Relaxed surfaces of GaSCl (R3m)

Miller indices refer to the conventional cell with roughly a = 3.7 Å, c = 17.8 Å. A slab's termination, or an adsorbate's site, needn't be the most stable one. Unless it was free, the lattice is the bulk crystal's, which may come from another functional.

A (0001) slab (3 Cl, 3 Ga and 3 S atoms), relaxed in r2SCAN+rVV10 with the first 3 atoms held:
9
Lattice="3.6302 0 0 -1.8151 3.1439 0 0 0 29.2546" pbc="T T F"
S 0 2.096 13.072
Ga 0 0 14.059
Cl 0 0 16.182
S 0 0 6.851
Ga 1.815 1.048 7.861
Cl 1.815 1.048 9.966
S 1.815 1.048 19.297
Ga 0 2.096 20.307
Cl 0 2.096 22.411

A (11-20) slab (9 Cl, 9 Ga and 9 S atoms), relaxed in r2SCAN+rVV10 with the first 9 atoms held:
27
Lattice="6.2878 0 0 2.0959 6.1022 0 0 0 28.461" pbc="T T F"
Ga 3.144 0.048 12.415
Cl 3.144 2.172 12.415
S 7.336 5.164 12.415
Ga 6.288 0.048 14.23
Cl 6.288 2.172 14.23
S 4.192 5.164 14.23
Ga 3.144 0.048 16.046
Cl 3.144 2.172 16.046
S 7.336 5.164 16.046
Cl 5.361 1.095 5.773
S 4.26 5.302 6.844
Ga 2.248 6.007 7.135
Ga 3.1 0.038 8.694
Cl 3.166 2.178 8.716
S 7.304 5.123 8.811
Cl 6.289 2.12 10.438
S 4.219 5.166 10.595
Ga 2.12 6.096 10.608
S 4.219 5.166 17.866
Ga 2.12 6.096 17.853
Cl 6.289 2.12 18.023
S 7.304 5.123 19.65
Cl 3.166 2.178 19.745
Ga 3.1 0.038 19.767
Ga 2.248 6.007 21.326
S 4.26 5.302 21.617
Cl 5.361 1.095 22.688

A (01-18) slab (18 Cl, 18 Ga and 18 S atoms), relaxed in r2SCAN+rVV10 with the first 24 atoms held:
54
Lattice="7.2605 0 0 0 10.3693 0 0 0 30.639" pbc="T T F"
S 1.815 9.172 12.52
S 5.445 9.172 12.52
Cl 1.815 4.022 12.568
Cl 5.445 4.022 12.568
Ga 0 0.23 12.701
Ga 3.63 0.23 12.701
Cl 0 1.48 14.418
Cl 3.63 1.48 14.418
S 0 6.63 14.37
S 3.63 6.63 14.37
Ga 1.815 8.058 14.551
Ga 5.445 8.058 14.551
S 1.815 4.088 16.221
S 5.445 4.088 16.221
Cl 1.815 9.308 16.268
Cl 5.445 9.308 16.268
Ga 0 5.516 16.401
Ga 3.63 5.516 16.401
S 0 1.546 18.071
S 3.63 1.546 18.071
Cl 0 6.766 18.119
Cl 3.63 6.766 18.119
Ga 1.815 2.974 18.252
Ga 5.445 2.974 18.252
Cl -0.001 3.409 5.795
S 3.633 6.546 7.172
S 0.003 6.606 7.15
Ga 0.001 4.335 7.737
Cl 1.801 9.687 8.147
Cl 5.463 9.689 8.141
Ga 1.813 7.573 8.172
Ga 5.454 7.574 8.172
S 1.927 3.57 8.731
S 5.336 3.572 8.732
Ga 3.631 5.146 9.017
Cl 1.969 6.667 10.217
Cl 5.305 6.67 10.216
S 0.001 1.306 10.662
S 3.631 1.326 10.685
Ga 1.794 2.72 10.888
Ga 5.468 2.719 10.888
Cl 1.815 4.264 19.925
Cl 5.445 4.26 19.924
S 1.815 9.444 19.864
S 5.445 9.394 19.914
Ga 3.666 0.435 20.157
Ga 7.225 0.435 20.157
Ga 1.815 7.768 21.42
Cl 0.032 1.715 21.829
Cl 3.598 1.715 21.83
S 3.668 6.781 21.941
S 7.222 6.781 21.941
Ga 5.445 8.187 21.969
Cl 5.446 9.527 23.636

A (1 0 -1 10) slab (10 Cl, 10 Ga and 10 S atoms), relaxed in r2SCAN+rVV10 with the first 18 atoms held:
30
Lattice="3.6302 0 0 0 12.1268 0 0 0 31.3931" pbc="T T F"
Cl 1.815 9.244 11.716
S 0 3.15 11.767
Ga 0 5.458 11.969
S 1.815 5.867 13.349
Cl 0 11.96 13.298
Ga 1.815 8.175 13.551
Cl 1.815 2.55 14.88
S 0 8.584 14.931
Ga 0 10.892 15.133
Cl 0 5.267 16.462
S 1.815 11.301 16.513
Ga 1.815 1.482 16.715
Cl 1.815 7.984 18.044
S 0 1.891 18.095
Ga 0 4.199 18.297
Cl 0 10.701 19.626
S 1.815 4.608 19.677
Ga 1.815 6.915 19.879
Cl 0 11.805 6.978
Cl 1.815 3.173 8.384
Ga 0 0.362 8.959
Cl 0 6.308 10.02
S 1.815 0.327 10.327
Ga 1.815 2.672 10.483
S 0 7.331 21.228
Cl 1.815 1.347 21.262
Ga 0 9.694 21.511
S 1.815 10.064 22.833
Ga 1.815 0.346 23.188
S 0 0.687 24.461

A (1 0 -1 10) slab (10 Cl, 10 Ga and 10 S atoms), relaxed in r2SCAN+rVV10 with the first 18 atoms held:
30
Lattice="3.6302 0 0 0 12.1268 0 0 0 31.3931" pbc="T T F"
Cl 1.815 9.244 11.716
S 0 3.15 11.767
Ga 0 5.458 11.969
S 1.815 5.867 13.349
Cl 0 11.96 13.298
Ga 1.815 8.175 13.551
Cl 1.815 2.55 14.88
S 0 8.584 14.931
Ga 0 10.892 15.133
Cl 0 5.267 16.462
S 1.815 11.301 16.513
Ga 1.815 1.482 16.715
Cl 1.815 7.984 18.044
S 0 1.891 18.095
Ga 0 4.199 18.297
Cl 0 10.701 19.626
S 1.815 4.608 19.677
Ga 1.815 6.915 19.879
Cl 0 11.711 6.998
Cl 1.815 3.183 8.385
Ga 0 0.399 8.931
Cl 0 6.313 10.023
S 1.815 0.314 10.324
Ga 1.815 2.661 10.483
S 0 7.33 21.229
Cl 1.815 1.348 21.27
Ga 0 9.693 21.509
S 1.815 10.06 22.833
Ga 1.815 0.34 23.192
S 0 0.674 24.467
